Relaxed surfaces of Nb3Ni2Si (Imma)

Miller indices refer to the conventional cell with roughly a = 7.9 Å, b = 7.9 Å, c = 11.2 Å. A slab's termination, or an adsorbate's site, needn't be the most stable one. Unless it was free, the lattice is the bulk crystal's, which may come from another functional.

A (013) slab (48 Nb, 32 Ni and 16 Si atoms), relaxed in r2SCAN with the first 35 atoms held:
96
Lattice="7.744 0 0 -3.872 13.0662 0 0 0 27.8325" pbc="T T F"
Ni 3.872 2.132 11.689
Nb 0 4.298 11.714
Nb 3.872 13.033 11.664
Ni 2.59 4.119 12.086
Ni 5.154 4.119 12.086
Nb -1.492 6.678 12.299
Nb 1.492 6.678 12.299
Si 0 11.296 12.318
Nb 3.872 8.236 12.579
Nb 1.492 1.906 13.162
Nb 6.252 1.906 13.162
Si 3.872 0.536 13.431
Ni 3.872 5.666 13.393
Si 3.872 10.795 13.356
Ni -1.936 12.199 13.393
Ni 1.936 12.199 13.393
Nb -1.492 9.425 13.625
Nb 1.492 9.425 13.625
Nb 3.872 3.095 14.208
Si 0 0.035 14.468
Nb 1.492 4.653 14.487
Nb 6.252 4.653 14.487
Ni 2.59 7.212 14.701
Ni 5.154 7.212 14.701
Nb 0 7.033 15.073
Ni 3.872 9.199 15.098
Nb 0 11.364 15.123
Ni -2.59 11.185 15.495
Ni 2.59 11.185 15.495
Nb 2.38 0.678 15.708
Nb 5.364 0.678 15.708
Si 3.872 5.296 15.727
Nb 0 2.236 15.988
Nb -1.492 8.972 16.571
Nb 1.492 8.972 16.571
Si 0 11.846 7.749
Nb 2.391 3.506 7.859
Nb 5.353 3.506 7.859
Ni -1.192 5.968 7.934
Ni 1.192 5.968 7.934
Nb 0 1.608 8.097
Nb 3.872 5.836 8.262
Ni 0 8.043 8.346
Ni -1.28 10.072 8.651
Ni 1.28 10.072 8.651
Nb 3.872 10.143 8.768
Si 0 4.159 8.896
Nb -2.302 12.593 8.919
Nb 2.302 12.593 8.919
Nb 3.872 1.173 9.043
Nb 2.36 7.775 9.593
Nb 5.384 7.775 9.593
Si 3.872 3.715 10.022
Ni 1.946 5.106 9.988
Ni 5.798 5.106 9.988
Ni 0 11.607 10.037
Si 0 6.464 10.054
Nb 1.537 2.349 10.253
Nb 6.207 2.349 10.253
Nb 0 9.074 10.746
Si 3.872 6.054 11.052
Nb -2.375 10.643 11.102
Nb 2.375 10.643 11.102
Ni 2.599 0.138 11.259
Ni 5.145 0.138 11.259
Si 0 4.796 16.762
Ni 1.947 6.173 16.831
Ni 5.797 6.173 16.831
Si 3.872 7.585 16.845
Ni 3.872 12.742 16.772
Nb 2.382 3.442 17.036
Nb 5.362 3.442 17.036
Nb 3.872 10.133 17.605
Si 0 7.103 17.811
Nb -1.501 11.891 17.834
Nb 1.501 11.891 17.834
Ni 1.269 1.249 18.111
Ni 6.475 1.249 18.111
Ni 0 3.262 18.521
Nb 3.872 5.276 18.574
Nb 3.872 1.163 18.681
Ni -1.233 5.293 18.992
Ni 1.233 5.293 18.992
Nb 2.4 7.74 19.081
Nb 5.344 7.74 19.081
Si 3.872 12.415 19.07
Nb 0 9.405 19.177
Nb 2.25 3.082 19.804
Nb 5.494 3.082 19.804
Nb -2.377 10.409 20.025
Nb 2.377 10.409 20.025
Ni 0 7.089 20.094
Ni 1.878 0.117 20.176
Ni 5.866 0.117 20.176
Si 0 1.589 20.202
Si 0 11.92 20.16

A (211) slab (48 Nb, 32 Ni and 16 Si atoms), relaxed in r2SCAN with the first 35 atoms held:
96
Lattice="7.9129 0 0 4.2576 13.1285 0 0 0 27.4006" pbc="T T F"
Nb 1.768 0.277 11.272
Ni 9.942 11.285 11.421
Nb 5.945 9.164 11.57
Ni 3.266 9.275 11.838
Si 8.656 9.338 11.794
Nb 4.332 6.701 12.034
Nb 7.5 6.789 11.982
Si 5.7 2.045 12.131
Nb 1.869 5.055 12.098
Nb 7.641 11.602 12.792
Nb 4.432 11.478 12.861
Ni 1.777 2.503 12.96
Ni 3.739 1.132 13.081
Ni 7.696 1.132 13.081
Ni 9.825 7.696 13.081
Ni 9.959 12.889 13.202
Nb 7.304 3.914 13.301
Nb 4.095 3.789 13.37
Si 1.778 0.218 14.031
Nb 7.405 8.691 14.128
Nb 9.868 10.337 14.063
Nb 4.237 8.603 14.18
Ni 8.471 6.117 14.324
Si 3.08 6.053 14.368
Nb 5.792 6.227 14.592
Ni 1.795 4.106 14.741
Nb 5.711 1.986 14.89
Si 8.422 2.159 15.114
Ni 3.032 2.096 15.158
Nb 11.523 12.739 15.303
Nb 5.892 11.004 15.419
Nb 8.355 12.65 15.354
Si 9.724 7.995 15.451
Nb 7.407 4.424 16.112
Nb 4.198 4.299 16.181
Nb 8.345 9.745 7.549
Si 5.866 1.431 7.573
Si 7.191 7.249 7.728
Ni 4.849 7.554 7.704
Nb 3.564 9.939 7.656
Nb 6.086 11.796 7.873
Nb 9.861 7.609 8.023
Ni 5.909 5.311 8.126
Si 4.63 3.35 8.423
Ni 7.125 3.26 8.471
Nb 3.382 0.912 8.636
Nb 0.23 0.655 8.716
Nb 1.869 3.38 8.683
Si 5.958 9.233 8.822
Nb 9.902 12.22 8.758
Nb 3.609 5.69 9.332
Nb 8.322 5.564 9.459
Ni 9.901 9.672 9.67
Ni 3.963 8.323 9.753
Ni 7.914 8.321 9.794
Ni 5.792 1.767 9.856
Ni 5.923 6.947 9.906
Nb 4.325 10.999 10.04
Nb 7.576 11.055 9.971
Nb 5.866 4.384 10.696
Si 9.931 7.381 10.707
Nb 8.126 2.629 10.832
Nb 3.412 2.755 10.83
Ni 4.392 0.156 10.975
Si 6.943 0.095 11.052
Ni 5.807 8.457 16.322
Ni 1.673 0.525 16.422
Ni 3.791 7.086 16.418
Ni 7.797 7.103 16.423
Ni 9.738 5.696 16.605
Nb 3.473 9.806 16.634
Nb 8.127 9.74 16.715
Si 5.79 6.229 17.256
Nb 7.206 1.459 17.399
Nb 1.791 3.209 17.401
Nb 4.061 1.339 17.474
Ni 4.541 12.064 17.625
Si 7.054 11.996 17.657
Nb 9.756 8.013 18.201
Ni 5.79 10.027 18.161
Nb 9.762 12.202 18.163
Nb 5.616 3.782 18.38
Ni 7.034 8.019 18.56
Si 4.55 8.114 18.555
Nb 3.363 5.585 18.72
Nb 8.106 5.647 18.652
Si 1.555 0.882 18.835
Nb 11.305 10.488 19.269
Nb 8.078 10.225 19.392
Ni 5.533 1.464 19.527
Nb 7.973 2.998 19.473
Ni 5.66 6.238 19.523
Ni 3.596 0.036 19.623
Ni 7.452 0.078 19.638
Nb 3.171 2.831 19.673
Ni 5.871 11.85 19.658

A (103) slab (48 Nb, 32 Ni and 16 Si atoms), relaxed in r2SCAN with the first 36 atoms held:
96
Lattice="7.8455 0 0 3.9228 12.9293 0 0 0 28.5239" pbc="T T F"
Si 4.604 2.501 11.948
Si 7.164 2.501 11.948
Nb 4.359 12.924 12.241
Nb 7.409 12.924 12.241
Ni 5.884 8.409 12.299
Nb 9.807 11.361 12.441
Nb 3.487 4.715 13.081
Nb 8.282 4.715 13.081
Ni 9.807 8.853 13.207
Ni 5.884 1.014 13.316
Ni 3.923 7.479 13.316
Ni 7.846 7.479 13.316
Ni 5.884 6.106 13.425
Nb 4.359 10.244 13.551
Nb 7.409 10.244 13.551
Nb 5.884 3.597 14.191
Ni 9.807 6.549 14.333
Nb 3.487 2.034 14.391
Nb 8.282 2.034 14.391
Si 8.527 12.457 14.684
Si 11.087 12.457 14.684
Nb 5.884 8.292 14.979
Ni 9.807 10.465 15.016
Nb 5.884 12.638 15.054
Si 3.242 8.473 15.349
Si 8.527 8.473 15.349
Nb 4.359 5.966 15.642
Nb 7.409 5.966 15.642
Ni 5.884 1.451 15.699
Nb 1.961 4.404 15.841
Nb 4.359 10.686 16.481
Nb 7.409 10.686 16.481
Ni 1.961 1.895 16.608
Ni 3.923 0.522 16.716
Ni 7.846 0.522 16.716
Ni 9.807 6.986 16.716
Nb 4.397 3.062 7.794
Nb 7.372 3.062 7.794
Si 0.714 0.617 7.91
Si 3.209 0.617 7.91
Nb 1.962 5.038 8.073
Nb 5.884 0.867 8.239
Ni 5.884 11.497 8.181
Si 4.604 9.561 8.603
Si 7.165 9.561 8.603
Ni 1.961 2.446 8.725
Nb 9.807 9.319 8.821
Nb 3.528 7.056 8.915
Nb 8.24 7.056 8.915
Nb 5.884 5.414 8.99
Nb 8.295 11.778 9.556
Nb 11.32 11.778 9.555
Ni 5.884 8.001 9.769
Ni 5.884 2.883 9.901
Ni 1.961 0.197 10.025
Ni 3.908 1.559 9.953
Ni 7.861 1.559 9.953
Nb 3.56 4.3 10.179
Nb 8.208 4.3 10.179
Nb 5.884 10.683 10.751
Ni 5.884 0.546 10.921
Nb 3.594 9.064 11.088
Nb 8.174 9.065 11.088
Si 4.624 6.516 11.291
Si 7.144 6.516 11.29
Nb 9.807 6.765 11.5
Nb 1.961 2.321 11.585
Ni 5.884 4.536 11.629
Ni 9.807 12.084 16.88
Nb 4.323 3.216 16.986
Nb 7.445 3.216 16.985
Nb 9.807 9.644 17.591
Nb 4.369 7.949 17.719
Nb 7.399 7.949 17.719
Ni 5.884 12.549 17.704
Si 3.237 5.461 18.031
Si 8.531 5.461 18.031
Nb 5.884 1.347 18.403
Ni 1.961 3.39 18.519
Nb 5.884 5.643 18.457
Si 0.695 1.461 18.773
Si 3.228 1.461 18.773
Nb 5.884 10.481 19.076
Nb 8.313 11.99 19.098
Nb 11.3 11.99 19.098
Ni 9.807 7.448 19.152
Nb 4.398 3.729 19.742
Nb 7.37 3.729 19.741
Nb 3.552 9.359 19.828
Nb 8.217 9.359 19.828
Ni 5.884 7.911 19.929
Ni 1.961 5.217 19.967
Ni 3.972 6.498 19.995
Ni 7.796 6.498 19.995
Ni 5.884 12.878 20.067
Ni 5.884 5.541 20.967
